Crystal record: ZnCd2Al3Bi3S3 (Cm)

This crystal was built from CdAlBiTe (R3m; itself a constructed crystal) by replacing 33.3% of the Cd by Zn in an ordered pattern, then replacing Te by S.

Method
We optimised the atoms and lattice with plane-wave r2SCAN in our DFT code, keeping the symmetry. We then ran the hybrid HSE12 (VASP) on the result. For comparison we relaxed it with PBEsol (our DFT code).

Computing times, on virtual CPUs of a shared Intel Xeon server
Method | k-points | One run
r2SCAN (our DFT code) | 4×4×4 | 2.9 min on 2 CPUs
PBEsol (our DFT code) | 4×4×4 | 1.9 min on 2 CPUs
r2SCAN+D3(BJ)-ATM (our DFT code) | 4×4×4 | 2.6 min on 1 CPU
HSE12 (VASP) | 2×2×2 | not given
One run is the wall time to compute the 12-atom cell from scratch, at fixed geometry with those k-points, plus any analysis of its bands, orbitals and charges, which differs between methods.

Spin-orbit coupling is left out of the properties listed below, though the crystal holds Bi. The formation energy's elemental references include the S8 molecule. HSE12 is a refit of the screened hybrid HSE06, with more exact exchange.

Structure
The crystal is monoclinic (Cm). Its primitive cell in extended XYZ format, in Å:
12
Lattice="6.4743 3.7306 0.0016 0 -7.4612 -0.0032 0 2.4837 -6.8696" pbc="T T T"
Al 0 -2.487 -3.608
Al 2.089 1.244 -3.601
Al 4.385 -2.486 -3.602
Zn 0 -4.982 -6.641
Cd 2.17 -1.251 -6.711
Cd 4.305 2.479 -6.709
S 0 -2.617 -5.905
S 2.016 1.301 -5.893
S 4.459 -2.43 -5.894
Bi 0 -0.024 -2.488
Bi 2.185 -3.714 -2.668
Bi 4.29 0.017 -2.667

Properties
Property | Method and value
Band gap (eV) | r2SCAN gives 0.00, HSE12 gives 0.32, PBEsol gives 0.00
Formation energy (eV/atom) | r2SCAN gives −0.433, PBEsol gives −0.286
Volume per atom (Å³) | r2SCAN gives 27.66, PBEsol gives 27.18
Bulk modulus (GPa) | PBEsol gives 48
Shear modulus (GPa) | PBEsol gives 20
Debye temperature from elasticity (K) | PBEsol gives 210

It has no band gap in r2SCAN.

Stability
At 0 K, r2SCAN finds no imaginary vibration at the zone centre.